Relaxed structures: amorphous SiO2/HfO2 with an oxide layer of 75% Sr and 25% P

Each slab has the added oxide between SiO2 below and HfO2 above. Learned potentials melted, quenched and relaxed it. DFT then relaxed only its middle, for up to 12 steps.

A slab (Hf24O107P2Si24Sr6), relaxed in r2SCAN:
163
Lattice="10.5 0 0 0 10.5 0 0 0 29" pbc="T T F"
O 4.413 2.258 5.024
O 3.94 5.146 5.074
O 2.058 3.404 5.213
O 4.41 7.723 5.328
O 5.436 10.142 5.415
O 2.868 0.084 5.485
O 1.858 6.798 5.483
O 9.622 7.086 5.532
Si 3.628 3.621 5.558
O 0.536 1.276 5.721
O 7.02 7.79 5.69
Si 4.308 0.776 5.772
Si 3.434 6.524 5.81
O 0.703 9.109 5.902
Si 5.616 8.594 5.979
Si 0.883 2.815 6.142
O 10.113 3.799 6.053
O 7.891 5.193 6.163
Si 0.564 7.515 6.16
Si 1.424 10.497 6.221
Si 8.194 6.815 6.283
Si 8.693 3.921 6.827
O 8.135 2.381 6.875
O 3.928 3.719 7.147
O 4.317 1.161 7.364
O 3.536 6.479 7.42
O 5.439 8.671 7.596
O 1.507 2.741 7.658
O 1.609 0.13 7.843
O 0.491 7.145 7.756
O 6.822 0.281 7.892
O 8.406 7.182 7.864
Si 4.563 2.6 8.101
Si 7.302 1.797 8.158
O 6.127 2.892 8.199
O 8.848 4.271 8.387
Si 1.221 1.483 8.645
Si 6.03 9.64 8.746
Si 9.74 7.282 8.802
O 10.14 1.554 8.893
Si 3.322 6.32 9.058
O 9.809 8.732 9.524
O 4.14 2.63 9.628
O 2.427 5.139 9.565
O 7.796 1.808 9.709
O 4.901 6.216 9.671
O 2.688 7.75 9.729
O 7.073 8.915 9.742
O 4.812 10.13 9.696
Si 8.748 4.708 9.912
O 9.666 6.09 9.973
O 1.882 1.599 10.137
Si 9.309 1.857 10.239
O 7.244 4.976 10.41
O 9.509 3.45 10.727
Si 3.261 2.111 10.836
Si 5.907 5.832 10.859
Si 9.904 9.456 10.987
O 9.637 0.573 11.167
Si 2.261 8.172 11.246
Si 7.106 8.64 11.344
Si 4.637 10.073 11.301
O 0.947 9.189 11.409
Sr 1.205 4.918 11.61
O 6.516 7.163 11.59
O 4.015 0.99 11.727
O 8.648 8.809 11.848
O 3.067 3.297 11.906
O 3.582 8.984 11.852
O 5.172 4.994 12.044
O 6.084 9.769 11.983
O 2.042 7.001 12.289
Si 4.116 4.056 12.955
O 5.188 3.023 13.631
O 8.563 3.152 13.634
O 0.108 4.535 13.746
O 0.297 1.95 13.918
O 3.19 4.853 13.948
P 10.017 3.211 14.243
Sr 3.685 7.2 14.156
Hf 6.827 3.962 14.309
O 6.072 8.072 14.286
O 8.061 6.255 14.496
O 5.734 5.657 14.988
P 6.728 6.88 15.038
Sr 1.074 0.112 15.381
Sr 5.528 10.252 15.605
Sr 10.151 6.03 15.719
O 6.885 2.924 15.826
O 9.911 3.4 15.778
O 3.389 8.904 15.87
O 0.001 8.515 15.961
O 6.878 7.391 16.495
Sr 3.328 3.186 17.135
O 5.308 1.506 17.371
O 1.26 1.913 17.376
O 1.287 4.719 17.524
O 8.626 1.957 17.732
O 5.313 4.38 17.693
O 8.509 4.529 17.699
O 8.505 9.813 17.738
O 1.581 9.94 17.711
Hf 6.822 2.997 17.843
O 5.235 9.341 17.849
Hf 10.265 3.193 17.86
Hf 3.186 8.6 17.864
Hf 10.338 8.74 17.887
Hf 7.077 8.428 18.249
O 3.722 6.729 18.406
O 8.995 7.295 18.367
O 1.347 7.491 18.47
Hf 5.051 0.563 19.19
Hf 1.585 0.81 19.233
O 3.367 1.707 19.223
Hf 1.714 5.677 19.195
Hf 8.606 0.696 19.312
Hf 5.074 5.518 19.255
Hf 8.431 5.634 19.311
O 6.652 6.848 19.35
O 6.764 1.704 19.471
O 10.367 1.938 19.545
O 10.346 4.739 19.675
O 3.344 9.668 19.667
O 10.312 9.844 19.712
O 6.855 4.349 19.768
O 3.302 4.539 19.758
O 6.913 9.713 19.802
O 1.583 0.427 21.401
O 5.085 0.425 21.399
O 8.585 0.425 21.399
O 1.584 5.678 21.409
O 5.083 5.676 21.404
O 8.589 5.674 21.407
O 8.588 3.15 21.599
O 1.586 3.152 21.601
O 5.085 3.151 21.6
O 1.587 8.4 21.599
O 5.087 8.399 21.596
O 8.59 8.398 21.599
Hf 3.336 4.266 21.892
Hf 6.837 4.263 21.89
Hf 10.336 4.266 21.893
Hf 3.337 9.514 21.884
Hf 6.839 9.513 21.884
Hf 10.338 9.514 21.886
Hf 1.585 1.678 22.987
Hf 5.086 1.676 22.985
Hf 8.586 1.676 22.985
Hf 1.586 6.93 22.991
Hf 5.087 6.929 22.988
Hf 8.588 6.928 22.99
O 3.338 0.383 23.355
O 6.836 0.384 23.353
O 10.334 0.382 23.358
O 3.335 2.824 23.415
O 6.836 2.824 23.413
O 10.336 2.823 23.415
O 3.342 5.635 23.364
O 6.834 5.635 23.359
O 10.334 5.633 23.367
O 3.336 8.076 23.412
O 6.838 8.076 23.411
O 10.339 8.075 23.415

A slab (Hf24O107P2Si24Sr6), relaxed in r2SCAN:
163
Lattice="10.5 0 0 0 10.5 0 0 0 30" pbc="T T F"
O 0.461 9.756 5.453
O 0.655 1.933 5.558
O 9.621 7.134 5.648
O 3.019 0.403 5.886
O 9.746 4.379 5.952
Si 1.363 0.512 6.062
Si 9.87 8.713 6.146
O 8.379 9.39 6.136
Si 10.28 2.947 6.543
Si 9.252 5.818 6.596
O 5.738 10.232 6.565
Si 4.124 10.233 6.943
O 7.651 5.815 7.001
O 3.642 8.702 7.004
O 8.962 2.128 7.081
O 4.944 6.432 7.079
Si 7.14 9.61 7.193
O 2.16 6.698 7.542
O 0.056 8.493 7.599
O 1.25 0.537 7.679
Si 3.674 7.267 7.714
Si 6.43 6.566 7.794
O 0.745 3.134 7.859
O 6.796 8.162 7.857
O 10.139 5.967 7.952
Si 0.728 7.141 8.195
O 7.773 0.113 8.307
O 4.055 0.388 8.437
Si 8.644 1.46 8.533
Si 0.999 1.764 8.715
O 10.065 1.271 9.332
O 6.143 5.999 9.315
O 3.961 7.389 9.31
O 7.996 2.715 9.368
O 2.273 1.686 9.763
O 0.666 7.077 9.823
Si 3.365 0.411 9.916
Si 5.204 7.016 10.256
O 10.008 4.464 10.375
O 2.409 9.701 10.497
Si 8.711 3.489 10.618
O 5.991 8.369 10.734
O 4.695 0.311 10.875
Si 0.195 5.936 10.926
O 7.269 0.217 11.443
O 7.504 4.256 11.407
O 1.716 5.541 11.523
O 4.465 6.248 11.478
Si 5.851 9.847 11.578
O 9.144 2.292 11.666
O 9.754 6.345 12.12
Si 2.051 9.353 12.059
Si 2.995 6.29 12.219
Si 8.144 1.201 12.413
O 0.474 9.337 12.377
O 2.699 7.888 12.476
O 2.776 0.047 12.941
Si 7.081 3.847 12.931
O 5.669 9.371 13.075
O 7.127 2.224 13.21
O 3.59 2.659 13.153
O 5.578 4.366 13.157
Sr 7.556 7.107 13.245
O 9.088 0.402 13.418
O 3.216 5.342 13.537
Sr 0.033 4.287 13.633
Si 2.656 1.465 13.77
Si 10.115 9.645 13.76
Si 4.159 4.032 13.852
O 1.184 2.079 13.982
O 8.039 4.61 13.963
O 9.156 8.473 14.268
O 0.67 10.128 14.873
Sr 4.313 9.167 15.001
O 3.161 1.076 15.29
O 4.343 3.816 15.432
O 6.158 7.332 15.496
O 0.391 5.738 15.601
O 2.338 7.541 15.598
O 9.936 2.945 15.845
Hf 0.731 1.34 15.96
Sr 7.506 3.424 16.075
O 5.845 1.695 16.408
P 1.288 6.804 16.359
Sr 8.516 8.636 16.589
O 1.863 2.995 16.685
Hf 3.832 2.431 16.801
O 9.695 0.349 16.924
Hf 0.254 4.226 17.209
O 0.345 7.636 17.235
O 1.976 5.724 17.318
Hf 5.713 6.731 17.274
O 6.115 9.675 17.251
O 6.319 4.966 17.557
Si 6.059 0.705 17.694
O 2.249 0.619 17.769
O 8.881 4.706 17.779
O 3.868 3.704 18.446
O 7.447 1.236 18.548
O 4.716 1.288 18.501
O 7.261 7.199 18.454
O 0.073 2.398 18.633
O 4.118 6.774 18.569
Hf 9.518 0.519 18.842
P 2.209 0.045 19.183
O 0.668 4.936 19.236
Hf 2.717 5.231 19.171
Hf 7.646 5.216 19.257
O 2.991 9.249 19.379
O 8.802 9.232 19.372
O 0.755 10.152 19.511
Sr 0.354 7.668 19.76
O 6.172 3.778 19.936
Hf 4.228 2.554 20.126
O 2.619 1.076 20.301
O 8.83 3.883 20.345
Hf 4.258 7.875 20.289
Hf 7.404 8.145 20.307
O 5.732 9.16 20.275
Hf 7.428 2.322 20.365
Hf 0.296 3.292 20.367
O 2.442 3.681 20.536
O 8.806 6.545 20.548
O 9.289 1.374 20.748
O 2.513 6.582 20.682
O 5.87 6.573 20.725
O 5.744 1.362 20.855
O 0.525 2.487 22.385
O 4.022 2.488 22.382
O 7.524 2.489 22.383
O 0.527 7.739 22.378
O 4.025 7.738 22.38
O 7.527 7.74 22.379
O 0.521 5.211 22.579
O 4.025 5.212 22.578
O 7.522 5.211 22.577
O 0.524 10.46 22.578
O 4.024 10.461 22.575
O 7.526 10.463 22.577
Hf 2.274 1.075 22.866
Hf 5.775 1.076 22.864
Hf 9.276 1.076 22.868
Hf 2.273 6.325 22.863
Hf 5.774 6.327 22.864
Hf 9.272 6.325 22.865
Hf 0.523 3.739 23.969
Hf 4.024 3.739 23.967
Hf 7.521 3.739 23.967
Hf 0.524 8.987 23.966
Hf 4.024 8.989 23.965
Hf 7.525 8.99 23.965
O 2.274 2.443 24.339
O 5.773 2.443 24.337
O 9.275 2.444 24.34
O 2.273 7.693 24.334
O 5.776 7.695 24.335
O 9.274 7.694 24.336
O 2.273 4.885 24.39
O 5.773 4.885 24.391
O 9.27 4.885 24.393
O 2.275 10.134 24.392
O 5.773 10.135 24.389
O 9.273 10.136 24.394

A slab (Hf24O107P2Si24Sr6), relaxed in r2SCAN:
163
Lattice="10.5 0 0 0 10.5 0 0 0 30" pbc="T T F"
O 3.448 8.718 5.456
O 0.634 7.739 5.611
O 6.03 9.548 5.586
O 8.596 8.468 5.944
O 4.009 0.845 6.052
O 7.993 0.663 6.218
Si 2.166 7.961 6.182
Si 4.506 9.771 6.167
O 9.42 3.087 6.336
O 9.349 5.873 6.428
O 2.666 6.396 6.408
Si 7.485 9.611 6.359
O 3.148 3.468 6.52
Si 9.773 7.464 6.5
O 10.472 0.589 6.602
Si 9.185 1.55 6.896
Si 3.411 1.947 7.115
Si 9.834 4.478 7.141
Si 2.521 4.906 7.116
O 0.948 4.583 7.29
O 1.863 9.152 7.296
Si 1.078 0.036 7.658
O 2.069 1.305 7.773
O 4.611 9.432 7.765
O 7.209 9.273 7.922
O 10.144 7.732 8.077
O 4.399 2.02 8.412
O 8.902 1.745 8.496
O 3.348 5.159 8.473
O 9.188 4.302 8.63
Si 5.838 8.989 8.72
O 0.243 10.16 8.998
O 5.655 7.423 9.108
Si 10.283 8.643 9.398
Si 9.115 2.973 9.546
Si 3.979 1.964 9.986
Si 3.139 4.9 10.063
O 5.963 9.801 10.132
O 3.172 3.318 10.341
O 0.735 7.708 10.311
O 8.996 8.932 10.311
O 3.078 0.662 10.445
O 10.417 2.577 10.399
O 8.022 3.512 10.619
O 1.701 5.351 10.623
Si 5.633 6.697 10.582
O 4.377 5.694 10.763
O 7.054 5.977 10.759
O 5.263 1.966 10.98
Si 0.607 6.365 11.234
O 9.619 5.687 11.333
Si 8.14 4.941 11.412
O 9.044 0.742 11.713
Si 6.138 9.352 11.683
O 5.419 7.865 11.765
Si 9.013 9.636 11.786
Si 10.213 1.912 11.893
Si 2.489 0.446 11.967
O 1.047 1.043 12.171
O 7.589 9.108 12.329
O 2.358 9.372 12.409
Si 5.062 1.548 12.54
O 1.149 6.907 12.681
O 10.195 9.077 12.72
O 5.544 10.477 12.683
O 3.488 1.343 12.915
O 7.636 4.631 12.896
O 9.944 2.942 13.024
Si 1.15 8.493 13.159
O 5.755 2.655 13.471
Si 6.585 4.016 13.987
O 5.725 5.281 14.483
Sr 4.975 7.564 14.614
O 1.382 8.498 14.727
O 7.457 3.438 15.227
Sr 9.988 3.033 15.328
O 7.778 10.052 15.529
O 1.943 2.458 15.899
O 6.849 7.878 16.185
Sr 1.264 6.54 16.311
Sr 1.304 10.328 16.312
Sr 6.795 1.54 16.457
Sr 7.346 5.563 16.463
O 3.623 7.968 16.535
P 7.956 8.906 16.476
O 4.157 1.509 16.634
O 3.821 4.099 16.617
O 9.347 8.191 16.583
O 9.698 1.099 16.722
P 3.177 2.712 16.712
O 9.782 4.935 16.747
O 7.876 9.405 18.009
O 2.853 2.681 18.293
O 8.2 2.966 18.317
O 2.809 10.003 18.345
O 2.949 6.214 18.405
O 5.527 6.227 18.399
Hf 4.07 8.096 18.401
O 5.357 9.871 18.458
Hf 9.56 1.288 18.628
O 5.458 2.804 18.575
O 0.272 2.926 18.584
O 8.262 6.377 18.561
O 0.323 6.515 18.566
O 0.101 9.848 18.591
Hf 9.529 4.646 18.719
Hf 4.241 4.645 18.757
Hf 4.184 1.008 18.873
Hf 9.457 8.074 18.855
O 7.907 0.96 19.84
Hf 6.9 2.857 19.996
Hf 1.678 6.351 20.049
Hf 6.832 6.355 20.037
O 2.732 8.131 20.031
Hf 6.728 9.754 19.988
Hf 1.564 9.86 20.031
Hf 1.585 2.846 20.097
O 2.809 4.5 20.203
O 7.99 4.575 20.237
O 2.762 1.13 20.312
O 8.024 8.187 20.289
O 5.474 8.048 20.402
O 5.467 1.029 20.499
O 0.23 1.137 20.472
O 5.475 4.623 20.455
O 0.274 4.653 20.467
O 0.246 8.116 20.52
O 6.628 2.846 22.15
O 1.378 2.856 22.149
O 1.381 6.344 22.144
O 6.63 6.348 22.147
O 1.38 9.847 22.148
O 6.631 9.842 22.149
O 4.103 2.845 22.343
O 9.351 2.85 22.34
O 4.105 6.345 22.34
O 9.354 6.348 22.337
O 4.104 9.844 22.34
O 9.356 9.85 22.342
Hf 5.219 1.095 22.633
Hf 10.469 1.101 22.633
Hf 5.22 4.596 22.632
Hf 10.471 4.599 22.63
Hf 5.223 8.095 22.633
Hf 10.472 8.096 22.628
Hf 2.635 2.847 23.731
Hf 7.885 2.847 23.733
Hf 2.635 6.344 23.728
Hf 7.888 6.346 23.73
Hf 2.636 9.844 23.73
Hf 7.886 9.845 23.732
O 1.342 1.102 24.102
O 6.591 1.096 24.103
O 1.343 4.602 24.106
O 6.594 4.599 24.103
O 1.344 8.096 24.1
O 6.595 8.097 24.106
O 3.782 1.093 24.155
O 9.033 1.098 24.158
O 3.785 4.595 24.156
O 9.035 4.597 24.156
O 3.784 8.094 24.157
O 9.036 8.095 24.152

A slab (Hf24O107P2Si24Sr6), relaxed in r2SCAN:
163
Lattice="10.5 0 0 0 10.5 0 0 0 29" pbc="T T F"
O 6.463 9.793 5.014
O 0.962 0.732 5.067
O 8.982 10.395 5.074
O 3.79 0.089 5.295
O 9.45 2.54 5.315
O 8.366 7.775 5.252
O 7.145 3.904 5.395
O 9.337 5.275 5.625
Si 7.912 9.303 5.593
Si 9.97 1.032 5.675
O 4.889 5.607 5.698
O 4.597 8.189 5.742
Si 2.286 0.317 5.931
O 4.737 3.018 5.938
Si 5.062 9.721 5.852
Si 8.681 3.822 5.962
Si 5.747 4.28 6.129
Si 9.066 6.73 6.306
Si 4.341 6.861 6.603
O 0.046 7.358 6.636
O 1.889 9.407 6.643
O 2.49 1.681 6.805
O 2.732 6.909 6.948
Si 3.699 2.698 7.127
Si 1.471 7.931 7.2
O 7.829 9.237 7.226
O 9.979 0.842 7.291
O 5.452 10.163 7.391
O 8.748 3.639 7.582
O 8.011 6.479 7.566
O 3.157 4.156 7.668
O 6.177 4.528 7.68
O 5.326 6.929 7.912
O 4.516 2.015 8.346
O 0.675 4.201 8.306
Si 6.609 5.971 8.287
Si 6.807 9.943 8.281
O 7.748 0.765 8.654
O 1.064 8.126 8.731
Si 9.364 0.799 8.795
Si 9.713 3.725 8.879
Si 2.198 4.298 8.992
O 9.805 2.207 9.514
O 9.966 9.995 9.637
O 6.324 9.558 9.746
O 2.256 5.712 9.826
O 9.057 7.483 9.828
Si 10.37 8.406 9.788
Si 3.935 1.8 9.856
O 6.896 5.967 9.856
O 2.793 3.048 9.98
O 9.233 4.798 9.991
O 3.28 8.231 10.276
O 3.064 0.455 10.385
Si 8.391 6.122 10.528
O 5.343 1.58 10.646
Si 2.24 7.055 10.787
Si 6.183 0.166 11.014
O 0.743 7.809 11.064
Si 3.529 9.559 11.193
O 5.001 9.8 11.779
O 7.413 0.304 11.948
O 8.261 6.257 12.094
O 2.647 6.664 12.287
O 2.631 9.336 12.541
Sr 1.451 1.078 12.849
Sr 10.048 7.3 13.465
Si 2.98 7.853 13.46
Sr 6.255 5.856 13.797
O 4.521 7.756 13.798
O 2.794 2.455 14.048
Sr 6.524 9.785 14.035
O 1.78 7.798 14.493
O 9.167 9.368 14.518
O 5.139 3.792 14.709
O 4.92 0.973 14.781
Si 4.195 2.445 14.809
O 0.445 0.608 14.874
O 9.989 5.609 15.04
O 6.988 7.596 15.321
P 9.784 10.333 15.524
O 7.481 4.785 15.701
O 8.752 0.843 16.048
Si 9.063 4.905 16.142
O 3.96 2.529 16.476
Sr 1.501 2.072 16.626
O 6.079 9.506 16.565
O 9.645 3.398 16.658
Sr 0.993 7.199 16.682
P 6.618 8.043 16.721
Hf 5.716 3.899 16.796
O 10.361 9.564 16.768
O 6.429 2.018 16.95
Hf 4.849 0.605 16.992
O 5.483 7.208 17.354
O 3.004 0.161 17.527
O 9.501 5.727 17.527
Hf 8.316 2.204 17.64
O 7.834 8.014 17.668
O 7.34 4.024 18.028
O 1.563 3.88 18.239
O 4.585 4.343 18.371
O 2.856 7.345 18.402
O 8.359 0.506 18.719
O 0.87 1.012 18.796
O 10.423 7.768 18.942
Hf 10.215 9.879 18.879
O 5.104 0.449 18.961
Hf 10.3 4.615 18.974
Hf 4.818 7.398 19.345
O 9.106 3.088 19.526
Hf 2.774 0.349 19.56
Hf 2.979 4.164 19.608
Hf 8.097 7.471 19.666
O 6.46 6.133 19.762
O 6.38 8.72 19.807
Hf 6.825 0.276 20.006
Hf 7.155 4.169 19.974
Hf 1.744 7.504 20.001
O 1.212 5.511 20.103
O 1.278 9.494 20.124
O 3.349 2.255 20.207
O 6.588 2.28 20.154
O 8.929 5.642 20.285
O 3.741 8.997 20.285
O 3.819 5.914 20.386
O 8.882 9.258 20.374
O 7.801 0.493 21.941
O 7.801 3.989 21.941
O 7.803 7.487 21.939
O 2.547 0.487 21.955
O 2.548 3.977 21.962
O 2.55 7.475 21.955
O 5.071 0.489 22.139
O 5.073 3.987 22.145
O 5.074 7.485 22.135
O 10.329 7.489 22.146
O 10.325 0.489 22.151
O 10.326 3.987 22.154
Hf 3.953 2.237 22.441
Hf 9.21 2.239 22.433
Hf 3.956 5.735 22.44
Hf 9.211 5.739 22.429
Hf 3.958 9.235 22.432
Hf 9.213 9.239 22.43
Hf 1.293 0.485 23.542
Hf 6.542 0.489 23.524
Hf 1.291 3.984 23.546
Hf 6.545 3.989 23.526
Hf 1.293 7.484 23.54
Hf 6.544 7.488 23.521
O 2.584 2.229 23.919
O 7.832 2.243 23.898
O 2.583 5.733 23.914
O 7.833 5.743 23.893
O 2.585 9.23 23.903
O 7.832 9.239 23.891
O 0.141 2.236 23.97
O 5.393 2.239 23.96
O 0.141 5.739 23.966
O 5.393 5.742 23.96
O 0.142 9.236 23.967
O 5.393 9.239 23.954

A slab (Hf24O107P2Si24Sr6), relaxed in r2SCAN:
163
Lattice="10.5 0 0 0 10.5 0 0 0 29" pbc="T T F"
O 3.967 4.629 5.007
O 3.258 1.998 5.242
O 1.226 3.705 5.298
O 4.621 7.228 5.34
Si 2.859 3.557 5.602
O 6.643 5.344 5.67
Si 5.016 5.669 5.754
O 6.356 9.007 6.005
O 9.648 1.973 6.071
O 9.304 4.615 6.05
O 8.404 7.239 6.108
O 3.869 9.921 6.059
O 8.76 9.915 6.231
Si 10.417 3.417 6.281
Si 4.815 8.59 6.274
Si 8.084 5.656 6.435
Si 3.644 0.997 6.489
Si 7.81 8.662 6.636
Si 8.967 0.831 7.019
O 5.014 1.647 7.078
O 2.965 3.715 7.213
O 4.716 5.544 7.332
O 2.458 1.23 7.631
O 7.546 1.38 7.577
O 0.539 3.223 7.8
O 4.599 8.04 7.803
O 2.336 6.853 7.987
O 8.011 5.58 8.063
Si 6.07 1.26 8.225
Si 2.073 2.758 8.166
Si 3.93 6.607 8.23
O 9.85 0.458 8.314
O 7.625 8.585 8.27
O 5.637 10.237 8.593
O 10.43 6.488 8.787
O 0.984 8.976 8.879
Si 1.242 7.395 9.066
Si 9.088 5.648 9.28
Si 6.618 9.227 9.375
Si 0.204 10.234 9.439
O 5.88 2.167 9.534
O 9.361 4.063 9.562
O 2.446 3.094 9.683
O 4.262 6.2 9.762
O 1.171 0.759 10.204
O 5.84 8.175 10.273
O 7.3 10.147 10.516
O 1.823 7.346 10.585
O 9.758 9.613 10.636
O 8.973 1.638 10.737
O 8.502 6.221 10.66
Si 8.848 3.244 10.841
Si 5.101 6.917 10.939
Si 5.871 2.621 11.103
Si 2.878 3.245 11.239
O 7.279 3.535 11.209
Si 8.634 0.151 11.27
O 4.486 3.514 11.311
O 2.895 9.734 11.401
Si 1.836 0.468 11.674
O 6.17 6.106 11.771
Si 2.596 8.166 11.77
O 1.911 4.398 11.893
O 2.599 1.848 12.041
O 4.066 7.519 12.045
O 9.842 3.661 12.054
Si 7.766 6.285 12.161
O 6.046 1.541 12.255
Si 0.469 4.728 12.615
O 0.005 6.248 12.748
O 8.136 7.784 12.689
O 0.789 0.005 12.799
O 8.619 10.401 12.837
Hf 10.148 8.5 12.947
O 1.761 8.1 13.112
Sr 6.267 9.737 13.213
O 7.985 5.232 13.335
Sr 7.695 2.864 13.865
O 0.49 4.088 14.17
O 2.668 5.121 14.826
O 10.065 8.503 14.774
O 6.581 0.734 15.104
Sr 0.613 0.474 15.238
Sr 9.212 6.116 15.224
P 1.575 4.236 15.311
Sr 2.905 7.542 15.254
O 8.877 1.32 15.829
O 1.919 2.821 15.806
O 8.367 4.009 15.913
O 4.886 8.571 16.011
P 7.624 0.48 16.159
O 0.793 4.807 16.541
O 1.761 9.374 16.513
O 7.905 9.517 16.452
O 7.188 1.169 17.527
Hf 8.491 3.073 17.51
O 6.849 7.262 17.648
O 3.344 4.673 17.748
O 10.215 7.209 17.813
O 10.429 2.168 17.912
O 3.137 7.487 17.915
Hf 5.096 8.347 17.876
O 3.192 2.035 18.028
Hf 1.612 3.38 17.985
O 6.595 3.595 18.042
Hf 8.436 8.361 18.173
Hf 1.276 8.585 18.157
Hf 4.718 3.399 18.433
O 9.946 9.784 18.425
O 9.115 4.569 18.764
O 4.783 10.188 18.772
O 7.21 9.429 19.281
O 1.428 4.773 19.421
Sr 6.856 5.61 19.399
Hf 3.239 6.044 19.448
Hf 3.26 0.73 19.545
Hf 6.679 0.724 19.501
Hf 10.384 0.894 19.495
Hf 10.282 5.981 19.506
O 1.678 10.067 19.479
O 8.484 1.711 19.878
O 4.675 4.62 19.896
O 4.848 7.298 19.862
O 5.015 1.95 19.975
O 1.534 2.086 19.971
O 1.474 7.281 19.96
O 8.675 7.253 19.955
O 3.245 0.833 21.636
O 6.742 0.835 21.634
O 10.24 0.833 21.631
O 3.244 6.083 21.635
O 6.738 6.084 21.636
O 10.243 6.082 21.632
O 3.246 3.36 21.827
O 6.739 3.361 21.829
O 10.244 3.358 21.827
O 3.245 8.61 21.828
O 6.741 8.612 21.826
O 10.243 8.61 21.827
Hf 1.495 2.244 22.115
Hf 4.992 2.243 22.119
Hf 8.492 2.244 22.116
Hf 1.493 7.495 22.113
Hf 4.993 7.493 22.117
Hf 8.492 7.495 22.116
Hf 3.245 4.83 23.218
Hf 6.742 4.829 23.22
Hf 10.244 4.83 23.215
Hf 3.245 10.079 23.219
Hf 6.743 10.081 23.218
Hf 10.244 10.082 23.216
O 1.489 0.875 23.589
O 4.997 0.874 23.595
O 8.495 0.874 23.591
O 1.496 3.682 23.642
O 4.991 3.679 23.65
O 8.492 3.68 23.642
O 1.49 6.124 23.585
O 4.993 6.123 23.593
O 8.494 6.121 23.586
O 1.495 8.934 23.64
O 4.994 8.931 23.645
O 8.492 8.932 23.642

A slab (Hf24O107P2Si24Sr6), relaxed in r2SCAN:
163
Lattice="10.5 0 0 0 10.5 0 0 0 30" pbc="T T F"
O 2.502 4.258 5.362
O 5.231 5.897 5.585
O 10.445 3.09 5.781
Si 3.899 4.96 6.012
O 7.493 2.953 6.206
O 7.966 6.501 6.241
O 4.702 3.563 6.34
Si 1.437 3.488 6.375
Si 9.06 3.06 6.721
Si 6.396 6.218 6.728
O 0.376 6.528 6.754
O 2.119 2.193 7.04
O 3.147 6.063 6.985
Si 6.14 3.351 7.089
Si 9.309 6.097 7.124
O 9.16 4.525 7.366
O 5.918 7.503 7.584
O 1.319 4.409 7.735
O 6.425 4.864 7.666
Si 1.668 5.991 7.675
O 9.197 1.808 7.755
O 5.834 2.175 8.158
O 5.696 10.062 8.323
O 3.481 0.656 8.404
Si 2.323 1.757 8.592
O 9.209 6.753 8.572
Si 6.169 8.598 8.744
Si 5.029 0.92 8.823
O 7.749 8.847 8.935
O 0.892 1.212 9.114
Si 9.854 1.72 9.237
O 1.892 6.64 9.154
Si 8.776 7.808 9.701
O 2.806 2.747 9.761
O 8.829 0.715 10.069
O 9.839 3.041 10.147
O 5.646 8.053 10.155
O 10.324 8.135 10.283
O 4.98 1.294 10.415
Si 1.292 7.437 10.453
Si 3.936 2.455 10.867
O 4.594 3.91 10.914
O 7.919 7.211 10.93
O 2.381 8.514 11.037
Si 6.255 7.351 11.546
Si 8.527 0.985 11.618
O 1.266 6.213 11.601
O 6.104 5.726 11.773
Sr 9.927 4.26 12.102
O 7.653 10.202 12.108
O 7.696 2.341 12.162
Si 4.912 4.776 12.207
O 4.682 7.638 12.226
O 3.355 2.041 12.323
O 9.925 0.956 12.43
Si 3.374 8.494 12.355
O 3.804 9.978 12.87
O 3.533 5.288 12.96
Si 2.081 6.126 13.039
O 6.914 7.856 13.039
Si 7.871 9.088 13.238
O 5.528 3.726 13.304
Si 3.229 0.865 13.417
Si 6.922 2.889 13.489
O 2.471 7.661 13.476
O 9.491 8.781 13.618
O 1.699 0.594 13.786
Si 0.24 1.319 13.773
O 0.339 2.872 13.961
O 1.13 5.474 14.11
O 6.419 1.529 14.314
O 7.86 3.857 14.366
O 3.982 1.417 14.812
O 7.644 9.693 14.781
Si 9.293 9.62 15.041
O 10.014 0.565 15.064
P 5.396 1.595 15.506
Sr 4.167 5.168 15.648
Sr 0.626 7.043 15.915
O 5.554 3.013 16.081
Sr 0.64 3.46 16.286
O 4.882 8.155 16.259
Hf 7.67 3.963 16.424
O 9.531 8.827 16.391
O 5.597 0.535 16.54
Sr 7.256 7.752 16.561
O 9.098 5.423 16.738
O 2.402 8.451 16.667
O 8.954 2.642 16.759
O 2.143 5.383 16.901
O 6.159 5.572 16.918
P 3.762 8.278 17.237
Sr 9.308 0.5 17.965
O 0.95 1.802 18.319
O 3.883 7.056 18.264
O 3.959 9.436 18.37
O 7.073 9.402 18.437
O 7.249 1.615 18.533
O 3.954 1.584 18.596
O 7.487 4.202 18.627
O 0.509 4.299 18.683
O 0.785 9.643 18.657
Hf 5.729 0.48 18.769
O 4.056 4.491 18.763
Hf 9.285 5.426 18.788
Hf 2.187 5.543 18.882
Hf 5.852 5.506 18.935
O 0.233 6.84 18.869
Hf 2.26 0.503 18.989
O 7.788 6.798 18.999
Hf 0.505 2.872 20.146
Hf 0.615 8.389 20.107
Hf 7.337 8.396 20.125
O 9.313 1.819 20.215
Hf 7.527 2.792 20.166
Hf 4.017 2.959 20.184
O 5.625 7.061 20.248
Hf 3.975 8.214 20.221
O 2.321 7.078 20.294
O 5.698 1.771 20.445
O 2.242 1.765 20.545
O 9.216 9.104 20.538
O 2.25 4.299 20.599
O 5.814 4.289 20.621
O 9.229 4.404 20.607
O 2.375 9.612 20.635
O 5.635 9.622 20.576
O 0.496 3.147 22.285
O 3.993 3.147 22.286
O 7.495 3.149 22.285
O 0.497 8.397 22.288
O 3.995 8.397 22.289
O 7.498 8.398 22.288
O 0.5 0.423 22.481
O 3.999 0.423 22.482
O 7.5 0.424 22.479
O 0.502 5.674 22.482
O 4 5.673 22.482
O 7.501 5.676 22.48
Hf 2.25 4.559 22.772
Hf 5.75 4.56 22.769
Hf 9.25 4.561 22.77
Hf 2.249 9.809 22.773
Hf 5.749 9.811 22.771
Hf 9.249 9.81 22.772
Hf 0.5 1.896 23.87
Hf 4 1.896 23.87
Hf 7.501 1.896 23.868
Hf 0.502 7.145 23.872
Hf 4.002 7.144 23.872
Hf 7.502 7.145 23.871
O 2.246 3.189 24.245
O 5.747 3.19 24.241
O 9.247 3.19 24.241
O 2.247 8.438 24.247
O 5.748 8.44 24.243
O 9.25 8.44 24.245
O 2.251 0.747 24.296
O 5.752 0.748 24.295
O 9.25 0.748 24.295
O 2.253 5.997 24.297
O 5.753 5.998 24.295
O 9.251 5.998 24.295
